Relaxed surfaces of SmRh2Ge2 (I4/mmm)

Miller indices refer to the conventional cell with roughly a = 4.1 Å, c = 10.4 Å. A slab's termination, or an adsorbate's site, needn't be the most stable one. Unless it was free, the lattice is the bulk crystal's, which may come from another functional.

A (001) slab (6 Ge, 6 Rh and 3 Sm atoms), relaxed in r2SCAN with the first 5 atoms held:
15
Lattice="4.133 0 0 0 4.133 0 0 0 29.7617" pbc="T T F"
Sm 2.067 2.067 12.925
Ge 0 0 14.209
Rh 2.067 0 15.523
Rh 0 2.067 15.523
Ge 2.067 2.067 16.837
Sm 0 0 8.128
Ge 2.067 2.067 8.901
Rh 2.067 0 10.312
Rh 0 2.067 10.312
Ge 0 0 11.696
Sm 0 0 18.082
Ge 2.067 2.067 19.41
Rh 2.067 0 20.645
Rh 0 2.067 20.645
Ge 0 0 21.905

A (001) slab (12 Ge, 12 Rh and 6 Sm atoms), relaxed in r2SCAN:
30
Lattice="5.845 0 0 0 5.845 0 0 0 31.0453" pbc="T T F"
Sm 0 0 8.243
Ge 2.922 0 8.968
Ge 0 2.922 8.97
Rh 1.485 1.482 10.334
Rh 4.36 1.482 10.334
Rh 1.485 4.363 10.334
Rh 4.36 4.363 10.334
Ge 0 0 11.584
Ge 2.922 2.922 11.709
Sm 0 2.922 12.948
Sm 2.922 0 12.98
Ge 0 0 14.169
Ge 2.922 2.922 14.229
Rh 1.443 1.461 15.523
Rh 4.402 1.461 15.523
Rh 1.443 4.384 15.523
Rh 4.402 4.384 15.523
Ge 2.922 0 16.816
Ge 0 2.922 16.876
Sm 0 0 18.097
Sm 2.922 2.922 18.065
Ge 2.922 0 19.336
Ge 0 2.922 19.461
Rh 1.485 1.44 20.712
Rh 4.36 1.44 20.712
Rh 1.485 4.405 20.712
Rh 4.36 4.405 20.712
Ge 0 0 22.076
Ge 2.922 2.922 22.077
Sm 0 2.922 22.802

A (103) slab (12 Ge, 12 Rh and 6 Sm atoms), relaxed in r2SCAN:
30
Lattice="4.133 0 0 -2.0665 8.0885 0 0 0 30.0602" pbc="T T F"
Rh 2.067 1.723 8.102
Ge 0 7.389 8.061
Ge 0 2.773 8.425
Sm 2.067 5.16 8.578
Rh 0 0.119 9.087
Rh 0 6.621 10.451
Ge 0 4.176 10.695
Sm 2.067 1.815 10.946
Ge 2.067 7.464 11.4
Rh 2.067 5.016 11.72
Rh 0 3.434 13.043
Ge 0 1.013 13.358
Sm 0 6.686 13.699
Ge 2.067 4.266 14.044
Rh 2.066 1.842 14.372
Rh 0 0.248 15.688
Ge 2.066 5.914 16.016
Sm 0 3.493 16.361
Ge 2.067 1.078 16.702
Rh 0 6.745 17.017
Rh 2.066 5.163 18.34
Ge 2.066 2.715 18.66
Sm 0 0.276 19.114
Ge 0 6.003 19.365
Rh 0 3.558 19.61
Rh 2.066 1.971 20.973
Sm 2.066 5.019 21.483
Ge 0 7.407 21.636
Rh 0 0.367 21.958
Ge 0 2.79 21.999

A (105) slab (24 Ge, 24 Rh and 12 Sm atoms), relaxed in r2SCAN:
60
Lattice="4.133 0 0 0 23.1301 0 0 0 26.5995" pbc="T T F"
Ge 2.067 2.471 7.953
Sm 0 0.281 8.143
Ge 0 14.036 8.13
Rh 0 16.406 8.475
Rh 2.067 4.801 8.575
Ge 0 5.77 9.094
Ge 2.067 17.262 9.117
Rh 0 2.998 9.161
Rh 2.067 14.642 9.233
Ge 2.067 21.765 9.7
Sm 2.067 7.985 9.8
Ge 0 10.271 9.794
Sm 0 19.496 9.791
Rh 2.067 1.112 10.101
Rh 0 12.703 10.122
Rh 2.067 10.843 11.004
Rh 0 22.406 10.989
Ge 2.067 13.267 11.22
Ge 0 1.732 11.254
Sm 2.067 4.217 11.344
Sm 0 15.795 11.314
Ge 0 6.593 11.644
Ge 2.067 18.172 11.65
Rh 2.067 20.62 11.93
Rh 0 9.031 11.962
Rh 2.067 7.174 12.825
Rh 0 18.741 12.826
Ge 2.067 9.612 13.103
Ge 0 21.174 13.124
Sm 2.067 0.462 13.259
Sm 0 12.078 13.341
Ge 0 2.927 13.496
Ge 2.067 14.496 13.475
Rh 0 5.366 13.774
Rh 2.067 16.929 13.773
Rh 2.067 3.509 14.638
Rh 0 15.05 14.669
Ge 0 17.498 14.949
Ge 2.067 5.947 14.956
Sm 0 8.323 15.256
Ge 2.067 10.808 15.346
Sm 2.067 19.875 15.286
Ge 0 22.403 15.379
Rh 0 1.697 15.595
Rh 2.067 13.264 15.611
Rh 0 11.428 16.499
Rh 2.067 22.967 16.478
Ge 2.067 2.269 16.805
Sm 0 4.554 16.799
Sm 2.067 16.174 16.809
Ge 0 13.905 16.899
Rh 2.067 9.542 17.439
Rh 0 21.028 17.366
Ge 2.067 6.77 17.505
Ge 0 18.408 17.482
Rh 0 7.739 18.024
Rh 2.067 19.264 18.125
Sm 2.067 12.259 18.457
Ge 2.067 21.634 18.47
Ge 0 10.069 18.646

A (104) slab (20 Ge, 20 Rh and 10 Sm atoms), relaxed in r2SCAN with the first 15 atoms held:
50
Lattice="4.133 0 0 0 19.526 0 0 0 26.482" pbc="T T F"
Rh 0 8.661 12.141
Sm 2.067 13.542 12.141
Ge 0 15.975 12.129
Rh 0 18.424 12.141
Ge 0 11.11 12.154
Sm 0 2.03 13.241
Ge 2.067 4.462 13.228
Rh 2.067 6.911 13.241
Rh 2.067 16.674 13.241
Ge 2.067 19.123 13.254
Rh 0 5.161 14.341
Sm 2.067 10.043 14.341
Ge 0 12.476 14.328
Rh 0 14.924 14.341
Ge 0 7.61 14.353
Ge 0 3.559 7.912
Rh 0 5.947 8.049
Ge 2.067 6.875 8.59
Ge 2.067 11.495 8.852
Rh 2.067 4.257 8.962
Sm 0 9.223 9.05
Rh 2.067 13.883 9.263
Ge 0 14.853 9.721
Ge 0 19.461 9.875
Rh 0 2.391 10.007
Rh 0 12.162 9.981
Sm 2.067 17.166 10.134
Sm 0 5.584 10.921
Rh 2.067 0.609 11.038
Ge 2.067 7.964 11.013
Ge 2.067 3.048 11.056
Rh 2.067 10.411 11.105
Ge 2.067 0.982 15.383
Rh 2.067 3.453 15.449
Rh 2.067 13.175 15.375
Ge 2.067 15.626 15.471
Sm 0 18.015 15.524
Sm 2.067 6.469 16.338
Rh 0 1.704 16.479
Rh 0 11.426 16.501
Ge 0 4.21 16.664
Ge 0 8.762 16.754
Rh 2.067 9.708 17.239
Sm 0 14.371 17.432
Ge 2.067 12.098 17.629
Rh 2.067 19.435 17.583
Ge 2.067 16.667 17.917
Rh 0 17.691 18.329
Sm 2.067 2.699 18.361
Ge 0 0.54 18.74
